Relaxed structures: F-43m BN(110) on P21/c SrBiO3(10-1)

6 cells of BN(110) on 1 of SrBiO3(10-1), with [1-1-1] along [010]; the film is strained by −2.1% and −4.1% in the plane and +0.8% along its normal. The learned potential PET-MAD placed the film on the substrate, for up to three pairs of terminations. DFT then relaxed up to 6 Å on each side of the interface, with the rest of the substrate held and the rest of the film rigid, and the same atoms of each slab alone.

The strained slab of F-43m BN(110) alone (66 B and 66 N atoms), relaxed in r2SCAN+rVV10:
132
Lattice="6.1206 0 0 0 8.4787 0 0 0 26.88" pbc="T T F"
N 0.178 0.714 6.976
N 4.255 2.123 6.972
N 2.217 3.539 6.975
N 0.175 4.95 6.973
N 4.259 6.363 6.974
N 2.22 7.777 6.977
B 1.583 0.552 7.202
B 5.659 1.966 7.199
B 3.622 3.378 7.2
B 1.58 4.792 7.198
B 5.663 6.205 7.199
B 3.624 7.617 7.203
B 3.719 1.398 8.245
B 1.68 2.813 8.246
B 5.761 4.225 8.247
B 3.72 5.64 8.246
B 1.683 7.051 8.249
B 5.762 8.463 8.244
N 2.199 1.405 8.276
N 0.159 2.816 8.273
N 4.239 4.231 8.276
N 2.2 5.641 8.273
N 0.162 7.056 8.273
N 4.243 8.471 8.274
N 0.153 0.688 9.577
B 1.682 0.696 9.595
N 4.234 2.099 9.579
B 5.763 2.107 9.594
N 2.196 3.513 9.58
B 3.725 3.517 9.595
N 0.151 4.93 9.582
B 1.681 4.932 9.593
N 4.235 6.341 9.579
B 5.764 6.348 9.593
N 2.195 7.758 9.582
B 3.724 7.761 9.592
N 2.195 1.397 10.867
B 3.726 1.405 10.867
N 0.155 2.81 10.867
B 1.685 2.818 10.867
N 4.235 4.223 10.867
B 5.766 4.232 10.867
N 2.195 5.636 10.867
B 3.726 5.645 10.867
N 0.155 7.049 10.867
B 1.685 7.058 10.867
N 4.235 8.463 10.867
B 5.766 8.471 10.867
N 0.155 0.69 12.154
B 1.685 0.699 12.154
N 4.235 2.103 12.154
B 5.766 2.112 12.154
N 2.195 3.517 12.154
B 3.726 3.525 12.154
N 0.155 4.93 12.154
B 1.685 4.938 12.154
N 4.235 6.343 12.154
B 5.766 6.351 12.154
N 2.195 7.756 12.154
B 3.726 7.764 12.154
N 2.195 1.397 13.441
B 3.726 1.405 13.441
N 0.155 2.81 13.441
B 1.685 2.818 13.441
N 4.235 4.223 13.441
B 5.766 4.232 13.441
N 2.195 5.636 13.441
B 3.726 5.645 13.441
N 0.155 7.049 13.441
B 1.685 7.058 13.441
N 4.235 8.463 13.441
B 5.766 8.471 13.441
N 0.155 0.69 14.729
B 1.685 0.699 14.729
N 4.235 2.103 14.729
B 5.766 2.112 14.729
N 2.195 3.517 14.729
B 3.726 3.525 14.729
N 0.155 4.93 14.729
B 1.685 4.938 14.729
N 4.235 6.343 14.729
B 5.766 6.351 14.729
N 2.195 7.756 14.729
B 3.726 7.764 14.729
N 2.195 1.397 16.016
B 3.726 1.405 16.016
N 0.155 2.81 16.016
B 1.685 2.818 16.016
N 4.235 4.223 16.016
B 5.766 4.232 16.016
N 2.195 5.636 16.016
B 3.726 5.645 16.016
N 0.155 7.049 16.016
B 1.685 7.058 16.016
N 4.235 8.463 16.016
B 5.766 8.471 16.016
N 0.154 0.69 17.3
B 1.684 0.697 17.28
N 4.234 2.103 17.3
B 5.765 2.11 17.28
N 2.194 3.516 17.3
B 3.725 3.523 17.28
N 0.154 4.929 17.3
B 1.684 4.936 17.28
N 4.234 6.342 17.3
B 5.765 6.35 17.28
N 2.194 7.755 17.3
B 3.725 7.763 17.28
N 2.203 1.407 18.602
B 3.724 1.402 18.624
N 0.163 2.82 18.602
B 1.684 2.816 18.624
N 4.243 4.233 18.602
B 5.764 4.229 18.624
N 2.203 5.646 18.602
B 3.724 5.642 18.624
N 0.163 7.059 18.602
B 1.684 7.055 18.624
N 4.243 8.472 18.602
B 5.764 8.468 18.624
B 1.577 0.546 19.668
B 5.657 1.959 19.668
B 3.617 3.372 19.668
B 1.577 4.785 19.668
B 5.657 6.198 19.668
B 3.617 7.611 19.668
N 0.178 0.711 19.906
N 4.258 2.124 19.906
N 2.218 3.537 19.906
N 0.178 4.95 19.906
N 4.258 6.363 19.906
N 2.218 7.776 19.906

The interface (66 B, 16 Bi, 66 N, 48 O and 16 Sr atoms), relaxed in r2SCAN+rVV10:
212
Lattice="6.1206 0 0 0 8.4787 0 0 0 51.2" pbc="T T F"
O 4.237 8.45 6.824
O 0.944 8.107 7.167
Sr 5.795 1.707 7.537
O 2.297 2.08 7.961
Sr 5.494 6.578 8.048
Bi 2.766 4.231 8.057
Bi 2.673 8.473 8.085
O 4.806 3.989 8.36
O 3.13 6.495 8.69
O 4.906 0.515 9.45
O 1.927 0.254 10.108
O 2.175 4.09 10.078
O 0.154 6.453 10.447
Bi 6.116 0.008 11.047
Sr 3.383 2.09 10.954
Bi 0.111 4.245 11.026
Sr 2.767 6.399 11.109
O 5.951 2.029 11.665
O 4.365 7.989 12.143
O 4.231 4.676 12.286
O 1.17 8.041 12.754
O 1.305 4.729 12.898
O 2.805 2.22 13.388
Sr 5.811 6.366 13.927
Bi 3.06 0 14.004
Bi 3.06 4.239 14.004
Sr 0.31 2.113 14.082
O 3.316 6.259 14.621
O 4.816 3.75 15.111
O 4.95 0.437 15.254
O 1.89 3.802 15.723
O 1.756 0.489 15.866
O 0.255 6.46 16.356
Sr 3.37 2.127 16.895
Bi 0 0 16.973
Bi 0 4.239 16.973
Sr 2.75 6.352 17.05
O 5.865 2.019 17.589
O 4.365 7.989 18.079
O 4.231 4.677 18.223
O 1.17 8.042 18.691
O 1.305 4.729 18.834
O 2.805 2.22 19.324
Bi 3.06 0 19.941
Bi 3.06 4.239 19.941
Sr 5.811 6.366 19.863
Sr 0.31 2.113 20.019
O 3.316 6.259 20.558
O 4.816 3.75 21.048
O 4.95 0.437 21.191
O 1.89 3.802 21.659
O 1.756 0.489 21.803
O 0.255 6.46 22.293
Sr 3.37 2.127 22.832
Bi 0 0 22.909
Bi 0 4.239 22.909
Sr 2.75 6.352 22.987
O 5.865 2.019 23.526
O 4.365 7.989 24.016
O 4.231 4.677 24.159
O 1.17 8.042 24.628
O 1.338 4.74 24.707
O 2.833 2.162 25.219
Sr 5.837 6.346 25.797
Bi 3.117 0.007 25.886
Sr 0.303 2.088 25.886
Bi 3.065 4.211 25.867
O 3.345 6.222 26.516
O 5.054 0.357 27.029
O 4.797 3.643 27.06
O 1.679 3.649 27.382
O 1.873 0.39 28.106
O 0.329 6.308 28.239
Bi 0.048 4.222 28.808
Sr 2.691 6.464 28.945
Bi 6.076 8.444 28.871
Sr 3.178 2.381 28.963
O 4.172 4.805 29.551
O 5.595 2.338 29.906
O 1.786 4.116 30.031
B 4.338 4.509 30.896
B 0.017 1.966 31.274
B 2.039 3.449 31.306
N 1.513 2.033 31.37
N 5.615 4.915 31.403
N 1.458 6.412 31.371
N 3.489 7.756 31.355
N 5.561 0.591 31.451
N 3.536 3.489 31.484
B 0.071 6.183 31.648
B 4.157 0.505 31.682
B 2.089 7.635 31.693
B 1.994 1.403 32.653
N 3.535 1.369 32.709
B 4.072 2.799 32.689
N 5.586 2.771 32.659
N 1.497 4.189 32.677
B 6.099 4.169 32.676
B 2.028 5.575 32.672
B 4.05 6.972 32.682
N 5.564 6.999 32.718
B 6.088 8.424 32.713
N 1.488 8.452 32.739
N 3.493 5.629 32.776
B 4.051 0.668 34.021
N 5.576 0.651 34.008
N 1.495 2.075 33.992
B 6.089 2.082 33.969
B 2.009 3.49 33.98
N 3.537 3.475 34.009
B 4.04 4.891 33.985
N 5.574 4.886 34.001
N 1.489 6.31 34.007
B 6.084 6.292 34.028
B 2.008 7.729 34.029
N 3.535 7.724 34.006
B 2.002 1.369 35.289
N 3.533 1.361 35.289
B 4.043 2.783 35.289
N 5.573 2.774 35.289
N 1.493 4.187 35.289
B 6.083 4.196 35.289
B 2.002 5.609 35.289
N 3.533 5.6 35.289
B 4.043 7.022 35.289
N 5.573 7.014 35.289
N 1.493 8.427 35.289
B 6.083 8.435 35.289
B 4.043 0.663 36.576
N 5.573 0.654 36.576
N 1.493 2.068 36.576
B 6.083 2.076 36.576
B 2.002 3.489 36.576
N 3.533 3.481 36.576
B 4.043 4.902 36.576
N 5.573 4.894 36.576
N 1.493 6.307 36.576
B 6.083 6.315 36.576
B 2.002 7.728 36.576
N 3.533 7.72 36.576
B 2.002 1.369 37.863
N 3.533 1.361 37.864
B 4.043 2.783 37.863
N 5.573 2.774 37.864
N 1.493 4.187 37.864
B 6.083 4.196 37.863
B 2.002 5.609 37.863
N 3.533 5.6 37.864
B 4.043 7.022 37.863
N 5.573 7.014 37.864
N 1.493 8.427 37.864
B 6.083 8.435 37.863
B 4.043 0.663 39.151
N 5.573 0.654 39.151
N 1.493 2.068 39.151
B 6.083 2.076 39.151
B 2.002 3.489 39.151
N 3.533 3.481 39.151
B 4.043 4.902 39.151
N 5.573 4.894 39.151
N 1.493 6.307 39.151
B 6.083 6.315 39.151
B 2.002 7.728 39.151
N 3.533 7.72 39.151
B 2.002 1.369 40.438
N 3.533 1.361 40.438
B 4.043 2.783 40.438
N 5.573 2.774 40.438
N 1.493 4.187 40.438
B 6.083 4.196 40.438
B 2.002 5.609 40.438
N 3.533 5.6 40.438
B 4.043 7.022 40.438
N 5.573 7.014 40.438
N 1.493 8.427 40.438
B 6.083 8.435 40.438
B 4.044 0.661 41.702
N 5.574 0.654 41.723
N 1.494 2.067 41.723
B 6.084 2.074 41.702
B 2.004 3.488 41.702
N 3.534 3.48 41.723
B 4.044 4.901 41.702
N 5.574 4.893 41.723
N 1.494 6.306 41.723
B 6.084 6.314 41.702
B 2.004 7.727 41.702
N 3.534 7.719 41.723
B 2.004 1.367 43.046
N 3.525 1.371 43.025
B 4.044 2.78 43.046
N 5.566 2.784 43.025
N 1.485 4.197 43.025
B 6.085 4.193 43.046
B 2.004 5.606 43.046
N 3.525 5.61 43.025
B 4.044 7.019 43.046
N 5.566 7.023 43.025
N 1.485 8.437 43.025
B 6.085 8.432 43.046
B 4.151 0.51 44.09
B 0.071 1.923 44.09
B 2.111 3.336 44.09
B 4.151 4.749 44.09
B 0.071 6.162 44.09
B 2.111 7.575 44.09
N 5.55 0.675 44.328
N 1.47 2.088 44.328
N 3.51 3.501 44.328
N 5.55 4.914 44.328
N 1.47 6.327 44.328
N 3.51 7.74 44.328
